Relaxed crystal structures

Cs3Ge (I-43m), relaxed in r2SCAN:
{"group": "I-43m", "cell": {"a": 14.578}, "sites": [["Ge", "8c", 0.0621, 0.0621, 0.0621], ["Cs", "24g", 0.2314, 0.2314, 0]]}

Cs3Ge (P1), relaxed in r2SCAN:
{"group": "P1", "cell": {"a": 9.641, "b": 12.406, "c": 13.14, "alpha": 62.2, "beta": 75.75, "gamma": 80.74}, "sites": [["Cs", "1a", 0, 0, 0], ["Cs", "1a", -0.008, 0.6618, 0.6406], ["Cs", "1a", 0.15, 0.3685, 0.0247], ["Cs", "1a", 0.2274, 0.9651, 0.2927], ["Cs", "1a", 0.2353, 0.5854, 0.2436], ["Cs", "1a", 0.3388, 0.2622, 0.6641], ["Cs", "1a", 0.4032, 0.838, 0.7766], ["Cs", "1a", 0.6123, 0.1684, 0.2498], ["Cs", "1a", 0.6333, 0.714, 0.369], ["Cs", "1a", 0.6497, 0.327, 0.8492], ["Cs", "1a", 0.7319, 0.7136, 0.0128], ["Cs", "1a", 0.8579, 0.1355, 0.59], ["Ge", "1a", 0.3669, 0.1155, 0.981], ["Ge", "1a", 0.397, 0.8865, 0.0473], ["Ge", "1a", 0.5788, 0.9929, 0.0808], ["Ge", "1a", 0.5759, 0.0288, 0.8726]]}

K3Ge (P1), relaxed in r2SCAN:
{"group": "P1", "cell": {"a": 8.37, "b": 10.986, "c": 11.803, "alpha": 63.13, "beta": 75.04, "gamma": 82.16}, "sites": [["K", "1a", 0, 0, 0], ["K", "1a", 0.0092, 0.6866, 0.6842], ["K", "1a", 0.1562, 0.3961, 0.0459], ["K", "1a", 0.1847, 0.9817, 0.3149], ["K", "1a", 0.1901, 0.5826, 0.3033], ["K", "1a", 0.3651, 0.2907, 0.6759], ["K", "1a", 0.4316, 0.8436, 0.7873], ["K", "1a", 0.5936, 0.1866, 0.2933], ["K", "1a", 0.6212, 0.7307, 0.4254], ["K", "1a", 0.6784, 0.3443, 0.8786], ["K", "1a", 0.7111, 0.6782, 0.0777], ["K", "1a", 0.8913, 0.1607, 0.593], ["Ge", "1a", 0.3613, 0.1358, 0.998], ["Ge", "1a", 0.3814, 0.879, 0.0764], ["Ge", "1a", 0.5809, 0.9966, 0.1273], ["Ge", "1a", 0.6121, 0.0297, 0.8929]]}

Cs3Ge (C2), relaxed in r2SCAN:
{"group": "C2", "cell": {"a": 15.451, "b": 9.501, "c": 17.711, "beta": 104.61}, "sites": [["Cs", "2a", 0, 0, 0], ["Cs", "2b", 0, 0.1051, 0.5], ["Cs", "4c", 0.0331, 0.3568, 0.7677], ["Cs", "4c", 0.1095, 0.7955, 0.7041], ["Cs", "4c", 0.1844, 0.5239, 0.0552], ["Cs", "4c", 0.1973, 0.4046, 0.4393], ["Cs", "4c", 0.1989, 0.8722, 0.3176], ["Ge", "4c", 0.0459, 0.5085, 0.5704], ["Ge", "4c", 0.0722, 0.7062, 0.4777]]}

Ge4NbWN8 (Pmma), relaxed in r2SCAN:
{"group": "Pmma", "cell": {"a": 20.415, "b": 3.031, "c": 5.257}, "sites": [["Nb", "2e", 0.25, 0, -0.0049], ["W", "2f", 0.25, 0.5, 0.5037], ["N", "4i", 0.1913, 0, 0.3401], ["N", "4j", 0.1904, 0.5, 0.8274], ["Ge", "4i", 0.1002, 0, 0.3348], ["Ge", "4j", 0.0994, 0.5, 0.8326], ["N", "4i", 0.0707, 0, 0.6667], ["N", "4j", 0.0725, 0.5, 0.167]]}

Ge4MoReN8 (Pmma), relaxed in r2SCAN:
{"group": "Pmma", "cell": {"a": 20.351, "b": 3.022, "c": 5.226}, "sites": [["Mo", "2e", 0.25, 0, -0.0035], ["Re", "2f", 0.25, 0.5, 0.5031], ["N", "4i", 0.193, 0, 0.3374], ["N", "4j", 0.1918, 0.5, 0.8298], ["Ge", "4i", 0.1014, 0, 0.3347], ["Ge", "4j", 0.1006, 0.5, 0.8325], ["N", "4i", 0.0717, 0, 0.6668], ["N", "4j", 0.0735, 0.5, 0.1673]]}

Ge4Mo3N9 (P-6m2), relaxed in r2SCAN:
{"group": "P-6m2", "cell": {"a": 2.991, "c": 23.322}, "sites": [["Mo", "1a", 0, 0, 0], ["N", "2h", "1/3", "2/3", 0.052], ["Ge", "2h", "1/3", "2/3", 0.1315], ["N", "2i", "2/3", "1/3", 0.1571], ["N", "2h", "1/3", "2/3", 0.2847], ["Ge", "2i", "2/3", "1/3", 0.3101], ["N", "2i", "2/3", "1/3", 0.3897], ["Mo", "2g", 0, 0, 0.441], ["N", "1f", "2/3", "1/3", 0.5]]}

Ge4W3N9 (P-6m2), relaxed in r2SCAN:
{"group": "P-6m2", "cell": {"a": 2.991, "c": 23.371}, "sites": [["W", "1a", 0, 0, 0], ["N", "2h", "1/3", "2/3", 0.0521], ["Ge", "2h", "1/3", "2/3", 0.1314], ["N", "2i", "2/3", "1/3", 0.1569], ["N", "2h", "1/3", "2/3", 0.2844], ["Ge", "2i", "2/3", "1/3", 0.3096], ["N", "2i", "2/3", "1/3", 0.3892], ["W", "2g", 0, 0, 0.4406], ["N", "1f", "2/3", "1/3", 0.5]]}

Ge4Mo3N9 (R3m), relaxed in r2SCAN:
{"group": "R3m", "cell": {"a": 2.99, "c": 70.436}, "sites": [["Mo", "3a", 0, 0, 0], ["Mo", "3a", 0, 0, 0.1463], ["Mo", "3a", 0, 0, 0.1855], ["Ge", "3a", 0, 0, 0.3769], ["Ge", "3a", 0, 0, 0.2897], ["Ge", "3a", 0, 0, 0.7694], ["Ge", "3a", 0, 0, 0.5621], ["N", "3a", 0, 0, 0.3506], ["N", "3a", 0, 0, 0.3161], ["N", "3a", 0, 0, 0.7187], ["N", "3a", 0, 0, 0.6147], ["N", "3a", 0, 0, 0.4276], ["N", "3a", 0, 0, 0.7958], ["N", "3a", 0, 0, 0.8313], ["N", "3a", 0, 0, 0.5358], ["N", "3a", 0, 0, 0.904]]}

Ge4Mo3N9 (P63/mmc), relaxed in r2SCAN:
{"group": "P6_3/mmc", "cell": {"a": 2.99, "c": 46.621}, "sites": [["N", "2a", 0, 0, 0], ["Mo", "4f", "1/3", "2/3", 0.0294], ["N", "4e", 0, 0, 0.055], ["Ge", "4e", 0, 0, 0.0948], ["N", "4f", "1/3", "2/3", 0.6075], ["N", "4e", 0, 0, 0.1714], ["Ge", "4f", "1/3", "2/3", 0.6842], ["N", "4f", "1/3", "2/3", 0.724], ["Mo", "2c", "1/3", "2/3", 0.25]]}

Ge4Mo3N9 (Pm), relaxed in r2SCAN:
{"group": "Pm", "cell": {"a": 5.184, "b": 2.99, "c": 23.535, "beta": 94.18}, "sites": [["Mo", "1a", 0, 0, 0], ["Mo", "1b", 0.4999, 0.5, 0], ["Mo", "1a", 0.1417, 0, 0.4387], ["Mo", "1b", 0.6445, 0.5, 0.4389], ["Mo", "1a", 0.2152, 0, 0.5568], ["Mo", "1b", 0.6501, 0.5, 0.5571], ["Ge", "1a", 0.3763, 0, 0.1306], ["Ge", "1b", 0.8763, 0.5, 0.1306], ["Ge", "1a", 0.2898, 0, 0.8691], ["Ge", "1b", 0.79, 0.5, 0.8693], ["Ge", "1a", 0.768, 0, 0.308], ["Ge", "1b", 0.268, 0.5, 0.3081], ["Ge", "1a", 0.5635, 0, 0.6902], ["Ge", "1b", 0.0607, 0.5, 0.6829], ["N", "1a", 0.3503, 0, 0.0517], ["N", "1b", 0.8504, 0.5, 0.0517], ["N", "1a", 0.3164, 0, 0.9483], ["N", "1b", 0.816, 0.5, 0.9483], ["N", "1a", 0.718, 0, 0.1562], ["N", "1b", 0.218, 0.5, 0.1562], ["N", "1a", 0.6149, 0, 0.8439], ["N", "1b", 0.1147, 0.5, 0.8442], ["N", "1a", 0.4264, 0, 0.2829], ["N", "1b", 0.9266, 0.5, 0.2829], ["N", "1a", 0.7938, 0, 0.3871], ["N", "1b", 0.2942, 0.5, 0.3872], ["N", "1a", 0.8275, 0, 0.4942], ["N", "1b", 0.3273, 0.5, 0.4938], ["N", "1a", 0.5389, 0, 0.6115], ["N", "1b", 0.0338, 0.5, 0.6035], ["N", "1a", 0.9087, 0, 0.7112], ["N", "1b", 0.3989, 0.5, 0.7131]]}
